Relaxed structures from a DFT study of an adatom of S on free-standing monolayer 1T-HfS2

They can include metastable forms and reference structures, such as a clean host or a free molecule. Learned potentials proposed many of the starting structures, and made any amorphous part.

A slab (Hf36S73, charge -2), relaxed in HSE06:
109
Lattice="21.8967 0 0 -10.9484 18.9631 0 0 0 19" pbc="T T F"
S 9.136 7.381 7.433
S 9.128 1.007 7.543
S 7.297 4.192 7.475
S 10.966 4.196 7.476
S 5.454 7.384 7.476
S 12.816 7.394 7.496
S 3.611 10.561 7.543
S 7.292 10.558 7.475
S 10.987 10.562 7.495
S 5.414 0.999 7.634
S 12.847 1.005 7.616
S 3.659 4.22 7.561
S 14.606 4.232 7.561
S 1.747 7.349 7.635
S -0.028 10.532 7.635
S 14.655 10.568 7.582
S -1.823 13.696 7.63
S 1.817 13.725 7.616
S 9.143 13.693 7.559
S 5.469 13.784 7.615
S -3.666 16.833 7.634
S 0.022 16.835 7.616
S 16.516 7.358 7.654
S -3.613 10.536 7.654
S -5.455 13.726 7.653
S 12.806 13.784 7.652
S 3.703 16.887 7.727
S -1.818 7.332 7.764
S -7.332 16.883 7.762
S 16.616 0.953 7.947
S 7.308 17.074 7.946
S 1.656 0.95 7.963
S -0.174 4.12 7.964
S 18.444 4.126 7.964
S 10.97 17.071 7.962
S 20.085 1.061 8.287
Hf 9.133 3.162 8.904
Hf 7.306 6.325 8.868
Hf 10.96 6.326 8.876
Hf 5.48 9.488 8.904
Hf 9.134 9.49 8.875
Hf 12.786 9.489 8.937
Hf 7.295 0.003 9.023
Hf 10.971 0.003 9.009
Hf 1.837 3.168 9.035
Hf 5.481 3.16 8.978
Hf 12.785 3.161 8.971
Hf 16.429 3.168 9.023
Hf 3.653 6.327 8.979
Hf 14.614 6.327 8.995
Hf 1.825 9.477 9.024
Hf 3.663 12.66 9.009
Hf 7.305 12.653 8.97
Hf 10.962 12.653 8.993
Hf 9.133 15.805 9.022
Hf -5.456 9.477 9.056
Hf -1.815 9.459 9.131
Hf -3.641 12.647 9.085
Hf 0.011 12.647 9.061
Hf -7.293 12.66 9.055
Hf -5.489 15.823 9.129
Hf -1.815 15.81 9.061
Hf 1.86 15.823 9.092
Hf 3.611 0.033 9.215
Hf 14.655 0.034 9.187
Hf 0.01 6.271 9.216
Hf 18.256 6.272 9.225
Hf 5.532 15.835 9.187
Hf 12.735 15.835 9.222
Hf 18.378 0.075 9.91
Hf 21.783 0.076 9.918
Hf 20.081 3.024 9.919
S 9.131 5.29 10.313
S 7.322 8.423 10.313
S 10.934 8.42 10.328
S 7.348 2.143 10.397
S 10.921 2.139 10.389
S 5.538 5.304 10.368
S 12.726 5.296 10.374
S 14.561 8.447 10.426
S 3.706 8.452 10.397
S 5.489 11.549 10.388
S 9.125 11.534 10.372
S 12.771 11.548 10.424
S 3.786 2.18 10.522
S 14.481 2.172 10.507
S 1.956 5.349 10.523
S 16.313 5.342 10.529
S -5.474 11.589 10.496
S -1.806 11.616 10.519
S 1.852 11.59 10.46
S 7.298 14.616 10.505
S 10.958 14.617 10.526
S 0.001 14.75 10.497
S 3.628 14.7 10.521
S -3.617 14.752 10.518
S -5.396 17.922 10.549
S -1.81 17.932 10.459
S 1.771 17.915 10.522
S -3.668 8.487 10.566
S 0.05 8.489 10.551
S -7.258 14.704 10.564
S -1.812 5.434 10.813
S -8.973 17.836 10.811
S 5.337 17.83 10.784
S 0.488 2.389 10.903
S 17.773 2.386 10.894
S 9.129 17.358 10.892
S 20.076 1.055 11.567

A slab (Hf36S73, charge +2), relaxed in rev-vdW-DF2:
109
Lattice="21.7761 0 0 -10.888 18.8586 0 0 0 19" pbc="T T F"
S -1.814 7.351 7.43
S -3.64 10.492 7.431
S 0.011 10.493 7.432
S -5.455 13.634 7.446
S -1.814 13.648 7.44
S 1.826 13.634 7.448
S 7.27 16.65 7.406
S 10.875 16.65 7.405
S 5.424 1.079 7.54
S 9.073 1.076 7.534
S 12.723 1.079 7.541
S -0.044 4.174 7.527
S 3.683 4.237 7.492
S 14.464 4.236 7.492
S 18.191 4.172 7.529
S 1.854 7.335 7.481
S 5.46 7.313 7.549
S 12.687 7.312 7.548
S 16.293 7.335 7.48
S 7.269 10.429 7.51
S 10.877 10.429 7.509
S 3.655 10.462 7.474
S 14.492 10.461 7.472
S 9.073 13.544 7.465
S 5.452 13.584 7.462
S 12.694 13.584 7.46
S -7.271 16.786 7.471
S -3.634 16.792 7.471
S 0.005 16.792 7.472
S 3.642 16.786 7.472
S 1.743 1.094 7.56
S 16.402 1.094 7.561
S 19.961 1.114 7.568
S 7.25 4.19 7.576
S 10.896 4.19 7.575
S 9.073 7.303 7.57
Hf 1.937 3.277 8.833
Hf 16.209 3.277 8.835
Hf 7.293 18.663 8.787
Hf 10.853 18.662 8.788
Hf -3.645 6.367 8.888
Hf 0.016 6.367 8.889
Hf -5.439 9.467 8.894
Hf -1.815 9.472 8.871
Hf 1.809 9.467 8.896
Hf 7.25 12.524 8.938
Hf 10.897 12.524 8.937
Hf -7.247 12.561 8.9
Hf -3.626 12.596 8.88
Hf -0.004 12.595 8.881
Hf 3.618 12.561 8.902
Hf 9.073 15.583 8.926
Hf -9.039 15.655 8.908
Hf -5.44 15.719 8.9
Hf -1.815 15.724 8.914
Hf 1.81 15.719 8.902
Hf 5.409 15.655 8.91
Hf -3.634 18.848 8.946
Hf 0.005 18.848 8.947
Hf 5.487 3.131 9.044
Hf 9.073 3.142 9.011
Hf 12.659 3.131 9.044
Hf -1.813 3.274 9.034
Hf 7.266 6.288 9.038
Hf 10.881 6.288 9.038
Hf 3.657 6.357 9.023
Hf 14.49 6.357 9.022
Hf 5.453 9.436 8.969
Hf 9.073 9.408 9.002
Hf 12.694 9.436 8.967
Hf -7.277 18.848 8.961
Hf 3.647 18.848 8.962
S -3.617 8.415 10.345
S -0.013 8.415 10.346
S -5.428 11.539 10.349
S -1.815 11.542 10.329
S -3.633 14.673 10.349
S 0.003 14.673 10.35
S 9.073 17.728 10.324
S -9.121 17.767 10.341
S 5.492 17.768 10.343
S 3.541 2.121 10.395
S 14.604 2.121 10.396
S 1.784 5.242 10.379
S 16.363 5.243 10.379
S -1.815 5.361 10.38
S 3.598 8.422 10.417
S 14.549 8.421 10.416
S 1.798 11.539 10.35
S 5.424 11.531 10.392
S 9.074 11.524 10.407
S 12.723 11.531 10.39
S 7.249 14.637 10.369
S 10.899 14.637 10.368
S -7.25 14.659 10.36
S 3.621 14.659 10.362
S -5.467 17.802 10.386
S -1.815 17.802 10.387
S 1.837 17.802 10.388
S -0.038 1.878 10.498
S 18.187 1.879 10.499
S 7.254 2.069 10.458
S 10.893 2.069 10.458
S 5.423 5.241 10.464
S 9.074 5.225 10.478
S 12.724 5.242 10.464
S 7.246 8.394 10.453
S 10.902 8.394 10.452
S 19.963 2.252 11.595

A slab (Hf36S73, charge +1, net moment 1 μB), relaxed in rev-vdW-DF2:
109
Lattice="21.7761 0 0 -10.888 18.8586 0 0 0 19" pbc="T T F"
S 5.45 1.062 7.513
S 9.088 1.058 7.495
S 12.725 1.052 7.528
S 7.256 4.214 7.545
S 10.881 4.208 7.525
S 12.685 7.344 7.545
S -3.622 10.455 7.529
S 14.498 10.475 7.526
S -5.446 13.602 7.496
S -1.797 13.602 7.5
S 1.833 13.609 7.543
S 12.681 13.61 7.546
S -7.268 16.751 7.513
S -3.616 16.756 7.476
S 0.025 16.757 7.5
S 1.78 1.068 7.649
S 16.375 1.053 7.627
S 3.627 4.202 7.624
S 14.502 4.202 7.56
S -1.798 7.294 7.627
S 5.409 7.324 7.618
S 9.049 7.349 7.567
S 16.314 7.341 7.56
S 0.011 10.45 7.562
S 3.627 10.462 7.593
S 7.245 10.485 7.592
S 10.863 10.491 7.567
S 5.456 13.629 7.593
S 9.064 13.656 7.619
S 3.658 16.767 7.562
S 10.877 16.759 7.625
S 18.117 4.208 7.673
S 1.797 7.29 7.663
S 7.288 16.8 7.663
S 20.022 1.131 7.847
S -0.042 4.096 7.847
Hf -3.623 12.574 8.945
Hf -5.417 15.702 8.928
Hf -1.801 15.707 8.931
Hf -3.605 18.842 8.928
Hf 0.002 18.852 8.945
Hf 14.5 0.001 9.007
Hf 5.511 3.134 9.005
Hf 9.089 3.142 8.967
Hf 12.676 3.149 8.983
Hf 7.265 6.294 9.037
Hf 10.874 6.294 8.996
Hf 14.477 6.309 9.015
Hf -1.825 9.444 9.008
Hf 1.807 9.437 9.041
Hf 5.446 9.439 9.049
Hf 9.07 9.431 9.033
Hf 12.688 9.437 8.996
Hf 16.314 9.449 8.983
Hf -7.25 12.559 8.967
Hf 0.002 12.573 8.98
Hf 3.624 12.575 9.021
Hf 7.251 12.566 9.049
Hf 10.885 12.562 9.038
Hf -9.031 15.662 9.006
Hf 1.815 15.713 8.98
Hf 5.434 15.718 9.041
Hf -7.211 18.831 8.96
Hf 1.949 3.164 9.08
Hf 16.246 3.164 9.063
Hf 3.648 6.318 9.134
Hf 18.086 6.35 9.063
Hf 9.055 15.684 9.135
Hf 10.937 18.732 9.08
Hf 19.806 3.233 9.195
Hf -0.01 6.314 9.155
Hf 7.23 18.853 9.155
S 7.291 2.06 10.422
S 10.872 2.078 10.418
S 9.081 5.219 10.448
S 12.675 5.238 10.446
S 14.504 8.405 10.447
S -5.437 11.547 10.419
S -1.824 11.546 10.429
S 12.723 11.527 10.449
S -7.212 14.658 10.422
S -3.616 14.669 10.387
S -0.011 14.674 10.415
S -5.402 17.786 10.394
S -1.809 17.799 10.387
S 1.791 17.808 10.429
S 3.739 2.038 10.479
S 14.444 2.091 10.474
S 5.478 5.208 10.495
S 16.27 5.274 10.491
S -3.662 8.447 10.474
S -0.017 8.431 10.523
S 3.625 8.405 10.527
S 7.261 8.381 10.487
S 10.89 8.381 10.458
S 1.799 11.542 10.466
S 5.432 11.531 10.492
S 9.075 11.523 10.488
S 3.607 14.673 10.466
S 7.236 14.66 10.527
S 10.931 14.654 10.496
S -8.969 17.745 10.479
S 5.393 17.8 10.522
S 17.957 2.092 10.592
S 1.831 5.21 10.568
S -1.907 5.404 10.593
S 9.106 17.811 10.569
S 0.694 1.694 11.026
S -1.009 2.684 11.524

A slab (Hf36S73), relaxed in rev-vdW-DF2:
109
Lattice="21.7761 0 0 -10.888 18.8586 0 0 0 19" pbc="T T F"
S 9.064 1.037 7.623
S 12.712 1.037 7.622
S 7.268 4.199 7.65
S 10.888 4.202 7.612
S 14.507 4.2 7.649
S 9.068 7.354 7.642
S 12.708 7.354 7.642
S 0 16.74 7.625
S 5.4 1.027 7.725
S 16.376 1.027 7.724
S 5.422 7.33 7.696
S 16.354 7.331 7.696
S 0 10.444 7.691
S -3.618 10.462 7.684
S 3.618 10.462 7.683
S 7.254 10.497 7.674
S 10.888 10.514 7.674
S 14.522 10.497 7.675
S -5.452 13.631 7.693
S -1.817 13.598 7.656
S 1.816 13.598 7.655
S 5.452 13.631 7.692
S 9.08 13.671 7.743
S 12.697 13.671 7.744
S -3.653 16.744 7.669
S 3.653 16.744 7.667
S 3.65 4.187 7.777
S 18.125 4.188 7.775
S -1.785 7.279 7.779
S 1.785 7.278 7.779
S -7.288 16.794 7.786
S 7.288 16.795 7.785
S 1.695 1.032 8.036
S 20.081 1.032 8.035
S 0 4.065 8.027
S 10.888 16.955 8.01
Hf 5.521 3.142 9.146
Hf 9.094 3.141 9.068
Hf 12.681 3.141 9.067
Hf 16.254 3.143 9.144
Hf 7.279 6.302 9.112
Hf 10.888 6.298 9.074
Hf 14.496 6.302 9.112
Hf 9.077 9.446 9.106
Hf 12.698 9.446 9.106
Hf 5.461 9.45 9.122
Hf 16.314 9.451 9.123
Hf -3.63 12.569 9.123
Hf 0.001 12.569 9.116
Hf 3.631 12.569 9.122
Hf -1.815 15.705 9.088
Hf 1.816 15.705 9.087
Hf -3.614 18.841 9.1
Hf 0 18.845 9.055
Hf 3.615 18.842 9.097
Hf 3.664 6.328 9.225
Hf 18.112 6.33 9.224
Hf -1.814 9.426 9.151
Hf 1.815 9.425 9.15
Hf -7.269 12.597 9.152
Hf 7.268 12.597 9.151
Hf 10.888 12.587 9.166
Hf -5.448 15.704 9.175
Hf 5.449 15.705 9.174
Hf 1.978 3.179 9.299
Hf 19.796 3.181 9.298
Hf 0 6.281 9.322
Hf 9.104 15.749 9.254
Hf 12.673 15.748 9.255
Hf -7.233 18.84 9.275
Hf 7.235 18.84 9.273
Hf 0.001 0.155 9.805
S 10.888 2.08 10.516
S 9.097 5.232 10.532
S 12.679 5.232 10.531
S 10.888 8.375 10.543
S 0 14.667 10.546
S -1.789 17.801 10.534
S 1.79 17.801 10.533
S 7.334 2.081 10.559
S 14.443 2.081 10.557
S 5.511 5.247 10.6
S 16.265 5.247 10.599
S -3.65 8.421 10.619
S 3.65 8.421 10.618
S 7.275 8.387 10.563
S 14.501 8.387 10.563
S -5.434 11.521 10.581
S -1.811 11.533 10.578
S 1.812 11.533 10.577
S 5.434 11.521 10.58
S 9.069 11.509 10.589
S 12.707 11.509 10.59
S -7.215 14.632 10.641
S 7.214 14.632 10.64
S -3.596 14.657 10.576
S 3.596 14.657 10.574
S -5.358 17.791 10.634
S 5.358 17.791 10.632
S 3.843 2.09 10.709
S 17.934 2.091 10.707
S -1.88 5.302 10.727
S 1.879 5.302 10.728
S 0 8.432 10.656
S 10.888 14.625 10.685
S -8.928 17.702 10.837
S 8.928 17.702 10.836
S -1.051 1.958 11.385
S 1.053 1.958 11.388

A slab (Hf36S73, charge -1, net moment 1 μB), relaxed in r2SCAN+rVV10:
109
Lattice="21.7999 0 0 -10.8999 18.8793 0 0 0 19" pbc="T T F"
S 9.071 1.013 7.435
S 3.67 4.217 7.408
S 7.287 4.185 7.373
S 10.933 4.195 7.412
S 5.451 7.364 7.374
S 9.124 7.366 7.38
S 3.597 10.495 7.435
S 7.283 10.518 7.413
S 5.392 0.992 7.522
S 12.747 1.03 7.478
S 14.575 4.205 7.537
S 1.739 7.319 7.523
S 12.78 7.362 7.486
S -0.05 10.466 7.545
S 10.949 10.533 7.487
S -1.849 13.616 7.541
S 1.786 13.63 7.48
S 5.45 13.67 7.479
S 9.113 13.667 7.538
S -3.678 16.749 7.545
S -0.02 16.757 7.48
S 3.648 16.79 7.527
S 16.433 7.312 7.643
S -3.623 10.473 7.61
S 14.579 10.515 7.578
S -5.459 13.652 7.611
S 12.732 13.722 7.645
S 16.45 1.011 7.682
S -1.832 7.291 7.698
S -7.318 16.793 7.699
S 7.285 16.887 7.682
S 1.668 0.939 7.826
S -0.169 4.121 7.827
S 18.344 4.099 7.913
S 10.906 16.983 7.915
S 20.072 1.1 8.128
Hf 1.883 3.184 8.825
Hf 9.096 3.151 8.819
Hf 7.283 6.302 8.782
Hf 10.912 6.297 8.843
Hf 5.46 9.448 8.82
Hf 9.092 9.448 8.844
Hf 7.262 0 8.924
Hf 12.723 3.143 8.903
Hf 5.481 3.153 8.864
Hf 3.654 6.316 8.866
Hf 1.815 9.435 8.924
Hf 12.727 9.446 8.942
Hf 3.629 12.583 8.886
Hf 7.267 12.594 8.905
Hf 1.814 15.731 8.919
Hf -0.005 18.877 8.886
Hf 14.523 0.005 8.988
Hf 16.354 3.156 9.031
Hf 14.543 6.295 8.99
Hf -5.435 9.431 9.043
Hf -7.267 12.603 9.045
Hf -3.636 12.584 9.031
Hf -0.007 12.58 8.956
Hf 10.907 12.594 8.992
Hf -1.825 15.73 8.956
Hf 5.45 15.721 8.988
Hf 9.094 15.732 9.032
Hf 3.62 0.043 9.113
Hf 0.031 6.26 9.114
Hf -1.812 9.414 9.068
Hf -5.469 15.749 9.07
Hf 18.185 6.245 9.184
Hf 12.684 15.773 9.186
Hf 7.24 18.864 9.327
Hf 21.73 0.106 9.764
Hf 20.038 3.034 9.763
S 9.078 5.255 10.25
S 7.31 2.134 10.301
S 10.869 2.105 10.301
S 12.666 5.242 10.343
S 5.51 5.278 10.263
S 3.687 8.41 10.302
S 7.274 8.38 10.25
S 10.873 8.375 10.31
S 5.441 11.506 10.302
S 9.056 11.494 10.345
S 14.423 2.089 10.411
S 3.766 2.196 10.389
S 1.968 5.309 10.39
S 14.5 8.392 10.428
S 1.84 11.539 10.357
S 12.701 11.508 10.429
S 3.597 14.647 10.365
S 7.204 14.594 10.412
S 0.005 14.687 10.378
S -1.803 17.849 10.357
S 1.767 17.817 10.365
S 16.268 5.256 10.516
S -3.637 8.432 10.534
S 0.063 8.439 10.468
S -5.446 11.539 10.475
S -1.792 11.561 10.45
S 10.869 14.607 10.518
S -7.233 14.66 10.536
S -3.599 14.693 10.451
S 5.312 17.751 10.526
S -5.377 17.861 10.469
S 17.806 2.091 10.733
S -1.769 5.371 10.736
S 8.901 17.523 10.734
S -8.95 17.809 10.737
S 0.586 2.433 10.786
S 20.477 1.343 11.627

A slab (Hf36S73, charge -1, net moment 1 μB), relaxed in rev-vdW-DF2:
109
Lattice="21.7761 0 0 -10.888 18.8586 0 0 0 19" pbc="T T F"
S 9.057 1.032 7.623
S 12.705 1.032 7.624
S 7.258 4.196 7.646
S 10.881 4.197 7.602
S 14.503 4.196 7.646
S 9.06 7.35 7.636
S 12.701 7.35 7.636
S -0.007 16.736 7.628
S 5.392 1.025 7.725
S 16.369 1.024 7.725
S 5.414 7.325 7.694
S 16.347 7.326 7.693
S -0.007 10.441 7.688
S -3.623 10.459 7.683
S 3.609 10.459 7.683
S 7.245 10.492 7.666
S 10.881 10.511 7.668
S 14.517 10.492 7.666
S -5.457 13.627 7.692
S -1.824 13.595 7.66
S 1.809 13.595 7.66
S 5.443 13.627 7.693
S 9.073 13.667 7.74
S 12.689 13.667 7.741
S -3.658 16.742 7.664
S 3.644 16.742 7.665
S 3.636 4.18 7.768
S 18.125 4.181 7.763
S -1.79 7.276 7.78
S 1.776 7.275 7.781
S -7.295 16.789 7.781
S 7.281 16.79 7.782
S 1.696 1.035 8.035
S 20.066 1.033 8.035
S -0.006 4.068 8.037
S 10.881 16.951 7.997
Hf 5.506 3.142 9.148
Hf 9.084 3.139 9.066
Hf 12.676 3.139 9.066
Hf 16.254 3.142 9.145
Hf 7.269 6.297 9.106
Hf 10.881 6.294 9.07
Hf 14.492 6.298 9.106
Hf 5.448 9.442 9.122
Hf 9.069 9.44 9.101
Hf 12.692 9.44 9.101
Hf 16.314 9.443 9.122
Hf -3.637 12.565 9.126
Hf -0.007 12.561 9.121
Hf 3.623 12.565 9.126
Hf 7.26 12.59 9.148
Hf 14.502 12.59 9.148
Hf -1.822 15.702 9.093
Hf 1.808 15.702 9.094
Hf -3.623 18.84 9.102
Hf -0.007 18.843 9.06
Hf 3.609 18.84 9.103
Hf 3.653 6.317 9.223
Hf 18.109 6.318 9.221
Hf -1.822 9.42 9.156
Hf 1.808 9.419 9.156
Hf 10.881 12.582 9.16
Hf -5.455 15.702 9.174
Hf 5.441 15.703 9.175
Hf 1.969 3.178 9.32
Hf 19.791 3.179 9.313
Hf -0.007 6.278 9.325
Hf 9.096 15.746 9.252
Hf 12.666 15.745 9.253
Hf -7.244 18.838 9.271
Hf 7.231 18.84 9.272
Hf -0.006 0.152 9.793
S 10.881 2.079 10.517
S 9.089 5.231 10.528
S 12.673 5.231 10.528
S 10.881 8.372 10.545
S -1.797 17.801 10.537
S 1.782 17.801 10.537
S 7.327 2.081 10.565
S 14.436 2.082 10.564
S 5.506 5.247 10.602
S 16.256 5.247 10.6
S -3.659 8.416 10.628
S 3.645 8.417 10.628
S 7.268 8.383 10.56
S 14.493 8.382 10.56
S -5.444 11.518 10.581
S -1.82 11.531 10.582
S 1.806 11.531 10.582
S 5.429 11.518 10.58
S 9.063 11.505 10.586
S 12.699 11.505 10.586
S -7.222 14.629 10.643
S 7.209 14.629 10.643
S -3.605 14.654 10.581
S -0.007 14.664 10.557
S 3.591 14.654 10.581
S -5.367 17.789 10.633
S 5.353 17.789 10.634
S 3.839 2.086 10.718
S 17.923 2.088 10.715
S -1.89 5.305 10.734
S 1.874 5.306 10.737
S -0.007 8.43 10.665
S 10.881 14.621 10.684
S -8.937 17.7 10.834
S 8.925 17.7 10.833
S -1.06 1.948 11.394
S 1.044 1.946 11.398

A slab (Hf36S73, charge -2), relaxed in rev-vdW-DF2:
109
Lattice="21.7761 0 0 -10.888 18.8586 0 0 0 19" pbc="T T F"
S 9.074 7.334 7.404
S 7.248 4.155 7.466
S 10.9 4.155 7.465
S 14.515 4.193 7.55
S 5.408 7.342 7.468
S 12.741 7.342 7.466
S 7.233 10.505 7.467
S 10.915 10.505 7.466
S 5.379 0.985 7.631
S 9.075 0.987 7.552
S 12.769 0.985 7.63
S 3.633 4.193 7.551
S 1.729 7.309 7.634
S 16.42 7.309 7.633
S -3.594 10.477 7.647
S -0.032 10.477 7.647
S 3.578 10.507 7.555
S 14.571 10.507 7.554
S -5.425 13.648 7.645
S -1.813 13.619 7.647
S 1.798 13.648 7.646
S 9.074 13.616 7.551
S 5.424 13.708 7.632
S 12.725 13.708 7.632
S -3.644 16.734 7.644
S 0.018 16.733 7.645
S -1.813 7.291 7.755
S -7.295 16.785 7.752
S 3.668 16.784 7.752
S 1.636 0.931 7.945
S 16.513 0.931 7.943
S -0.19 4.094 7.945
S 18.339 4.094 7.945
S 7.248 16.978 7.944
S 10.9 16.978 7.945
S 19.963 1.048 8.282
Hf 9.074 3.14 8.914
Hf 7.257 6.285 8.861
Hf 10.891 6.285 8.86
Hf 5.442 9.43 8.917
Hf 9.074 9.433 8.859
Hf 12.706 9.43 8.915
Hf 7.248 -0.002 9.046
Hf 10.901 -0.002 9.047
Hf 1.817 3.144 9.016
Hf 5.441 3.138 8.99
Hf 12.708 3.138 8.989
Hf 16.332 3.144 9.014
Hf 3.624 6.284 8.994
Hf 14.525 6.285 8.992
Hf -5.436 9.42 9.048
Hf -7.262 12.584 9.047
Hf 3.635 12.583 9.048
Hf 7.257 12.578 8.992
Hf 10.892 12.578 8.992
Hf 9.074 15.712 9.014
Hf -1.814 9.402 9.145
Hf 1.808 9.42 9.05
Hf -3.63 12.572 9.102
Hf 0.003 12.571 9.102
Hf -5.468 15.73 9.141
Hf -1.814 15.717 9.101
Hf 1.84 15.73 9.141
Hf 3.589 0.029 9.223
Hf 14.56 0.029 9.22
Hf 0.005 6.236 9.223
Hf 18.143 6.236 9.223
Hf 5.491 15.737 9.222
Hf 12.658 15.737 9.22
Hf 18.262 0.066 9.919
Hf 21.663 0.066 9.919
Hf 19.962 3.012 9.92
S 9.075 5.264 10.325
S 7.283 8.368 10.326
S 10.866 8.368 10.325
S 7.299 2.132 10.428
S 10.85 2.132 10.427
S 5.505 5.272 10.39
S 12.645 5.272 10.388
S 3.682 8.397 10.431
S 14.467 8.397 10.429
S 5.458 11.473 10.43
S 9.075 11.456 10.389
S 12.692 11.472 10.429
S 3.753 2.163 10.544
S 14.396 2.163 10.541
S 1.935 5.31 10.545
S 16.213 5.31 10.543
S -5.462 11.514 10.512
S 1.835 11.514 10.513
S 7.258 14.529 10.543
S 10.892 14.529 10.543
S -1.813 17.833 10.51
S -3.666 8.433 10.583
S 0.038 8.433 10.584
S -1.814 11.54 10.559
S -7.231 14.61 10.58
S 3.604 14.61 10.581
S -3.615 14.661 10.557
S -0.012 14.661 10.558
S -5.379 17.817 10.581
S 1.753 17.817 10.58
S -1.814 5.4 10.829
S -8.932 17.73 10.827
S 5.304 17.73 10.827
S 0.49 2.377 10.914
S 17.66 2.377 10.913
S 9.075 17.247 10.911
S 19.961 1.047 11.596
